Relaxed crystal structures

Ba2Cd (I4/mmm), relaxed in rev-vdW-DF2:
{"group": "I4/mmm", "cell": {"a": 4.238, "c": 14.934}, "sites": [["Ba", "4e", 0, 0, 0.3671], ["Cd", "2a", 0, 0, 0]]}

BaCd2 (Imma), relaxed in rev-vdW-DF2:
{"group": "Imma", "cell": {"a": 5.244, "b": 8.296, "c": 8.615}, "sites": [["Ba", "4e", 0, 0.25, 0.5504], ["Cd", "8h", 0, 0.063, 0.1641]]}

Na2CdSn (P63/mmc), relaxed in rev-vdW-DF2:
{"group": "P6_3/mmc", "cell": {"a": 5.037, "c": 9.999}, "sites": [["Na", "4f", "1/3", "2/3", 0.581], ["Cd", "2b", 0, 0, 0.25], ["Sn", "2c", "1/3", "2/3", 0.25]]}

La2CdH2 (I4/mmm), relaxed in rev-vdW-DF2:
{"group": "I4/mmm", "cell": {"a": 4.032, "c": 12.823}, "sites": [["La", "4e", 0, 0, 0.352], ["Cd", "2a", 0, 0, 0], ["H", "4d", 0, 0.5, 0.25]]}

BaCdTlH (P4/nmm), relaxed in rev-vdW-DF2:
{"group": "P4/nmm", "origin": 2, "cell": {"a": 4.811, "c": 8.776}, "sites": [["Ba", "2c", 0.25, 0.25, 0.1428], ["Tl", "2c", 0.25, 0.25, 0.7014], ["Cd", "2b", 0.75, 0.25, 0.5], ["H", "2a", 0.75, 0.25, 0]]}

BaCdInH (P4/nmm), relaxed in rev-vdW-DF2:
{"group": "P4/nmm", "origin": 2, "cell": {"a": 4.813, "c": 8.67}, "sites": [["Ba", "2c", 0.25, 0.25, 0.1411], ["In", "2c", 0.25, 0.25, 0.6904], ["Cd", "2b", 0.75, 0.25, 0.5], ["H", "2a", 0.75, 0.25, 0]]}

Y2CdH2 (I4/mmm), relaxed in LDA:
{"group": "I4/mmm", "cell": {"a": 3.695, "c": 11.874}, "sites": [["Y", "4e", 0, 0, 0.3489], ["Cd", "2a", 0, 0, 0], ["H", "4d", 0, 0.5, 0.25]]}

Ac2CdH2 (I4/mmm), relaxed in LDA:
{"group": "I4/mmm", "cell": {"a": 4.084, "c": 13.366}, "sites": [["Ac", "4e", 0, 0, 0.3544], ["Cd", "2a", 0, 0, 0], ["H", "4d", 0, 0.5, 0.25]]}

KCdTl (P4/nmm), relaxed in rev-vdW-DF2:
{"group": "P4/nmm", "origin": 2, "cell": {"a": 5.022, "c": 8.163}, "sites": [["K", "2c", 0.25, 0.25, 0.1637], ["Tl", "2c", 0.25, 0.25, 0.7107], ["Cd", "2b", 0.75, 0.25, 0.5]]}

SrLaCdH (P4/nmm), relaxed in rev-vdW-DF2:
{"group": "P4/nmm", "origin": 2, "cell": {"a": 4.007, "c": 13.72}, "sites": [["La", "2c", 0.25, 0.25, 0.097], ["Sr", "2c", 0.25, 0.25, 0.3811], ["Cd", "2c", 0.25, 0.25, 0.7646], ["H", "2a", 0.75, 0.25, 0]]}

BaCdAlH (P4/nmm), relaxed in rev-vdW-DF2:
{"group": "P4/nmm", "origin": 2, "cell": {"a": 4.632, "c": 8.772}, "sites": [["Ba", "2c", 0.25, 0.25, 0.147], ["Cd", "2c", 0.25, 0.25, 0.6745], ["Al", "2b", 0.75, 0.25, 0.5], ["H", "2a", 0.75, 0.25, 0]]}

RaCdTlH (P4/nmm), relaxed in rev-vdW-DF2:
{"group": "P4/nmm", "origin": 2, "cell": {"a": 4.914, "c": 9.011}, "sites": [["Ra", "2c", 0.25, 0.25, 0.1462], ["Tl", "2c", 0.25, 0.25, 0.6896], ["Cd", "2b", 0.75, 0.25, 0.5], ["H", "2a", 0.75, 0.25, 0]]}

SrLa2Cd2H2 (I4/mmm), relaxed in LDA:
{"group": "I4/mmm", "cell": {"a": 3.916, "c": 20.73}, "sites": [["Sr", "2a", 0, 0, 0], ["La", "4e", 0, 0, 0.1856], ["Cd", "4e", 0, 0, 0.4025], ["H", "4d", 0, 0.5, 0.25]]}

SrCdTlH (P4/nmm), relaxed in rev-vdW-DF2:
{"group": "P4/nmm", "origin": 2, "cell": {"a": 4.427, "c": 9.333}, "sites": [["Sr", "2c", 0.25, 0.25, 0.1283], ["Tl", "2c", 0.25, 0.25, 0.7246], ["Cd", "2b", 0.75, 0.25, 0.5], ["H", "2a", 0.75, 0.25, 0]]}

Hg2Cd (I4/mmm), relaxed in rev-vdW-DF2:
{"group": "I4/mmm", "cell": {"a": 3.997, "c": 8.947}, "sites": [["Hg", "4e", 0, 0, 0.3332], ["Cd", "2a", 0, 0, 0]]}
